Relaxed crystal structures

Na3Si3N5 (P-1), relaxed in r2SCAN:
{"group": "P-1", "cell": {"a": 5.31, "b": 6.711, "c": 7.904, "alpha": 108.35, "beta": 97.83, "gamma": 97.77}, "sites": [["Na", "2i", 0.1494, 0.3348, 0.3955], ["Na", "2i", 0.1557, 0.1177, 0.7189], ["Na", "2i", 0.3356, 0.9296, 0.1197], ["Si", "2i", 0.1926, 0.4557, 0.0839], ["Si", "2i", 0.3992, 0.6124, 0.7879], ["Si", "2i", 0.4185, 0.8185, 0.4785], ["N", "2i", 0.1377, 0.5509, 0.8977], ["N", "2i", 0.277, 0.0156, 0.4251], ["N", "2i", 0.2941, 0.704, 0.6227], ["N", "2i", 0.3335, 0.237, 0.0444], ["N", "2i", 0.4309, 0.6102, 0.2748]]}

K3Ge3N5 (P-1), relaxed in r2SCAN:
{"group": "P-1", "cell": {"a": 5.831, "b": 7.43, "c": 8.55, "alpha": 106.89, "beta": 95.26, "gamma": 99.79}, "sites": [["K", "2i", 0.1516, 0.3307, 0.4054], ["K", "2i", 0.1479, 0.123, 0.736], ["K", "2i", 0.3419, 0.9243, 0.1168], ["Ge", "2i", 0.1911, 0.4678, 0.0923], ["Ge", "2i", 0.4074, 0.6022, 0.7832], ["Ge", "2i", 0.4235, 0.8196, 0.4822], ["N", "2i", 0.1418, 0.5435, 0.8981], ["N", "2i", 0.2808, 0.0096, 0.4372], ["N", "2i", 0.3024, 0.7076, 0.6329], ["N", "2i", 0.326, 0.2578, 0.0641], ["N", "2i", 0.4279, 0.6175, 0.2771]]}
